Relaxed surfaces of TiSc4N5 (I4/m)

Miller indices refer to the conventional cell with roughly a = 7.0 Å, c = 4.4 Å. A slab's termination, or an adsorbate's site, needn't be the most stable one. Unless it was free, the lattice is the bulk crystal's, which may come from another functional.

A (001) slab (25 N, 20 Sc and 5 Ti atoms), relaxed in PBEsol:
50
Lattice="6.9565 0 0 0 6.9565 0 0 0 23.719" pbc="T T F"
N 4.951 0.668 7.463
Sc 2.755 1.384 7.496
N 0.668 2.005 7.463
Sc 5.572 2.755 7.496
N 3.478 3.478 7.538
Sc 1.384 4.202 7.496
N 6.288 4.951 7.463
Sc 4.202 5.572 7.496
N 2.005 6.288 7.463
Ti 0 0 7.667
N 0 0 9.638
N 2.799 1.446 9.628
N 5.51 2.799 9.628
Ti 3.478 3.478 9.639
N 1.446 4.157 9.628
N 4.157 5.51 9.628
Sc 4.858 0.699 9.68
Sc 0.699 2.098 9.68
Sc 6.258 4.858 9.68
Sc 2.098 6.258 9.68
Ti 0 0 11.86
N 4.922 0.677 11.86
Sc 2.786 1.403 11.86
N 0.677 2.034 11.86
Sc 5.554 2.786 11.86
N 3.478 3.478 11.86
Sc 1.403 4.17 11.86
N 6.279 4.922 11.86
Sc 4.17 5.554 11.86
N 2.034 6.279 11.86
Sc 4.858 0.699 14.039
Sc 0.699 2.098 14.039
Sc 6.258 4.858 14.039
Sc 2.098 6.258 14.039
N 0 0 14.081
N 2.799 1.446 14.091
N 5.51 2.799 14.091
Ti 3.478 3.478 14.08
N 1.446 4.157 14.091
N 4.157 5.51 14.091
Ti 0 0 16.052
Sc 2.755 1.384 16.223
Sc 5.572 2.755 16.223
N 3.478 3.478 16.181
Sc 1.384 4.202 16.223
Sc 4.202 5.572 16.223
N 4.951 0.668 16.256
N 0.668 2.005 16.256
N 6.288 4.951 16.256
N 2.005 6.288 16.256

A (310) slab (25 N, 20 Sc and 5 Ti atoms), relaxed in PBEsol:
50
Lattice="4.4095 0 0 2.2048 10.9992 0 0 0 23.8343" pbc="T T F"
N 4.409 0.114 7.516
N 4.41 4.269 7.519
N 2.205 6.601 7.479
Sc 4.409 6.602 7.541
Sc 2.205 0.037 7.569
N 2.204 2.199 7.577
Sc 2.205 4.358 7.565
Sc 2.205 8.805 7.562
N 4.41 8.809 7.603
Ti 4.41 2.199 7.719
N 4.41 2.198 9.661
N 2.205 4.397 9.75
Sc 4.409 4.424 9.743
Sc 2.205 6.604 9.707
N 4.409 6.65 9.672
N 2.205 8.803 9.682
Ti 4.409 8.803 9.71
N 4.41 10.943 9.704
Sc 2.205 2.2 9.762
Sc 2.205 10.972 9.75
N 4.41 8.798 11.848
Sc 2.205 0.002 11.931
Sc 4.41 2.203 11.942
N 2.205 2.262 11.935
Ti 2.205 4.4 11.917
N 4.41 4.4 11.917
N 2.205 6.537 11.899
Sc 4.409 6.596 11.893
Sc 2.205 8.797 11.903
N 0 0.001 11.986
Sc 2.205 2.196 14.127
N 2.205 4.402 14.085
Sc 4.41 4.375 14.091
Sc 2.205 6.599 14.073
Sc 4.41 8.826 14.084
N 2.205 8.855 14.13
Ti 2.205 10.995 14.125
N 4.41 2.15 14.162
N 4.409 6.602 14.174
N 4.41 10.995 14.152
Ti 4.409 6.6 16.115
N 2.205 10.989 16.231
Sc 4.41 2.197 16.293
Sc 2.205 4.441 16.269
N 4.409 4.53 16.316
N 2.205 6.601 16.257
N 4.41 8.685 16.319
Sc 2.205 8.762 16.266
Sc 4.41 10.994 16.272
N 2.205 2.198 16.356
